Relaxed crystal structures

CuSbF6 (Fm-3m), relaxed in r2SCAN:
{"group": "Fm-3m", "cell": {"a": 8.066}, "sites": [["Cu", "4a", 0, 0, 0], ["Sb", "4b", 0.5, 0.5, 0.5], ["F", "24e", 0.259, 0, 0]]}

AgCu7Sb8F48 (Fm-3m), relaxed in r2SCAN:
{"group": "Fm-3m", "cell": {"a": 16.28}, "sites": [["Ag", "4a", 0, 0, 0], ["Cu", "4b", 0.5, 0.5, 0.5], ["Cu", "24d", 0, 0.25, 0.25], ["Sb", "8c", 0.25, 0.25, 0.25], ["Sb", "24e", 0.2564, 0, 0], ["F", "24e", 0.14, 0, 0], ["F", "24e", 0.3746, 0, 0], ["F", "48g", 0.1295, 0.25, 0.25], ["F", "96j", 0, 0.1188, 0.2558]]}

Cu7PdSb8F48 (C2/m), relaxed in r2SCAN:
{"group": "C2/m", "cell": {"a": 19.463, "b": 11.386, "c": 19.395, "beta": 108.33}, "sites": [["Cu", "2a", 0, 0, 0], ["Cu", "2d", 0, 0.5, 0.5], ["Cu", "4e", 0.25, 0.25, 0], ["Cu", "4f", 0.25, 0.25, 0.5], ["Cu", "4i", 0.2494, 0, 0.2499], ["Cu", "4i", 0.2501, 0, 0.7498], ["Cu", "8j", 0.0003, 0.2501, 0.75], ["Pd", "2b", 0, 0.5, 0], ["Pd", "2c", 0, 0, 0.5], ["Sb", "4i", 0.1251, 0, 0.3752], ["Sb", "4i", 0.1271, 0, 0.8755], ["Sb", "4i", 0.373, 0, 0.6245], ["Sb", "4i", 0.3741, 0, 0.1245], ["Sb", "8j", 0.1271, 0.2431, 0.1305], ["Sb", "8j", 0.1279, 0.2575, 0.6303], ["F", "4i", 0.0441, 0, 0.9265], ["F", "4i", 0.0963, 0, 0.4614], ["F", "4i", 0.1576, 0, 0.2919], ["F", "4i", 0.2167, 0, 0.8299], ["F", "4i", 0.2826, 0, 0.6691], ["F", "4i", 0.3407, 0, 0.2073], ["F", "4i", 0.4039, 0, 0.0388], ["F", "4i", 0.456, 0, 0.5734], ["F", "8j", 0.053, 0.3535, 0.0867], ["F", "8j", 0.0547, 0.1176, 0.3336], ["F", "8j", 0.0546, 0.1455, 0.5867], ["F", "8j", 0.0557, 0.3822, 0.8333], ["F", "8j", 0.0674, 0.3616, 0.3], ["F", "8j", 0.0677, 0.1385, 0.8001], ["F", "8j", 0.0728, 0.1906, 0.1915], ["F", "8j", 0.0734, 0.3094, 0.6913], ["F", "8j", 0.0798, 0.129, 0.0592], ["F", "8j", 0.0798, 0.3708, 0.5589], ["F", "8j", 0.1744, 0.3564, 0.2022], ["F", "8j", 0.176, 0.1449, 0.7023], ["F", "8j", 0.1819, 0.2937, 0.0698], ["F", "8j", 0.1832, 0.1327, 0.9511], ["F", "8j", 0.183, 0.2078, 0.5695], ["F", "8j", 0.1833, 0.3675, 0.4518], ["F", "8j", 0.1942, 0.1189, 0.4183], ["F", "8j", 0.1949, 0.381, 0.9193], ["F", "8j", 0.201, 0.1301, 0.1755], ["F", "8j", 0.2014, 0.3713, 0.6751]]}

CuSbF6 (Fm-3m), relaxed in HSE06:
{"group": "Fm-3m", "cell": {"a": 8.258}, "sites": [["Cu", "4a", 0, 0, 0], ["Sb", "4b", 0.5, 0.5, 0.5], ["F", "24e", 0.2702, 0, 0]]}

TlCu7Sb8F48 (Fm-3m), relaxed in r2SCAN:
{"group": "Fm-3m", "cell": {"a": 16.443}, "sites": [["Tl", "4a", 0, 0, 0], ["Cu", "4b", 0.5, 0.5, 0.5], ["Cu", "24d", 0, 0.25, 0.25], ["Sb", "8c", 0.25, 0.25, 0.25], ["Sb", "24e", 0.2616, 0, 0], ["F", "24e", 0.1471, 0, 0], ["F", "24e", 0.3776, 0, 0], ["F", "48g", 0.1307, 0.25, 0.25], ["F", "96j", 0, 0.1176, 0.2599]]}

PbCu7Sb8F48 (Fm-3m), relaxed in r2SCAN:
{"group": "Fm-3m", "cell": {"a": 16.389}, "sites": [["Pb", "4a", 0, 0, 0], ["Cu", "4b", 0.5, 0.5, 0.5], ["Cu", "24d", 0, 0.25, 0.25], ["Sb", "8c", 0.25, 0.25, 0.25], ["Sb", "24e", 0.2603, 0, 0], ["F", "24e", 0.1421, 0, 0], ["F", "24e", 0.378, 0, 0], ["F", "48g", 0.1301, 0.25, 0.25], ["F", "96j", 0, 0.1192, 0.2558]]}

NaCu7Sb8F48 (Fm-3m), relaxed in r2SCAN:
{"group": "Fm-3m", "cell": {"a": 16.189}, "sites": [["Na", "4a", 0, 0, 0], ["Cu", "4b", 0.5, 0.5, 0.5], ["Cu", "24d", 0, 0.25, 0.25], ["Sb", "8c", 0.25, 0.25, 0.25], ["Sb", "24e", 0.2525, 0, 0], ["F", "24e", 0.1353, 0, 0], ["F", "24e", 0.3717, 0, 0], ["F", "48g", 0.1286, 0.25, 0.25], ["F", "96j", 0, 0.1191, 0.2525]]}

LiCu7Sb8F48 (Fm-3m), relaxed in r2SCAN:
{"group": "Fm-3m", "cell": {"a": 16.093}, "sites": [["Li", "4a", 0, 0, 0], ["Cu", "4b", 0.5, 0.5, 0.5], ["Cu", "24d", 0, 0.25, 0.25], ["Sb", "8c", 0.25, 0.25, 0.25], ["Sb", "24e", 0.2477, 0, 0], ["F", "24e", 0.1288, 0, 0], ["F", "24e", 0.3682, 0, 0], ["F", "48g", 0.1283, 0.25, 0.25], ["F", "96j", 0, 0.1198, 0.2484]]}

Cu7MgSb8F48 (Fm-3m), relaxed in r2SCAN:
{"group": "Fm-3m", "cell": {"a": 16.098}, "sites": [["Cu", "4a", 0, 0, 0], ["Cu", "24d", 0, 0.25, 0.25], ["Mg", "4b", 0.5, 0.5, 0.5], ["Sb", "8c", 0.25, 0.25, 0.25], ["Sb", "24e", 0.2514, 0, 0], ["F", "24e", 0.1297, 0, 0], ["F", "24e", 0.3754, 0, 0], ["F", "48g", 0.129, 0.25, 0.25], ["F", "96j", 0, 0.1213, 0.2534]]}

RbCu7Sb8F48 (Fm-3m), no spin, relaxed in r2SCAN:
{"group": "Fm-3m", "cell": {"a": 16.471}, "sites": [["Rb", "4a", 0, 0, 0], ["Cu", "4b", 0.5, 0.5, 0.5], ["Cu", "24d", 0, 0.25, 0.25], ["Sb", "8c", 0.25, 0.25, 0.25], ["Sb", "24e", 0.2624, 0, 0], ["F", "24e", 0.1491, 0, 0], ["F", "24e", 0.3781, 0, 0], ["F", "48g", 0.1303, 0.25, 0.25], ["F", "96j", 0, 0.117, 0.2612]]}
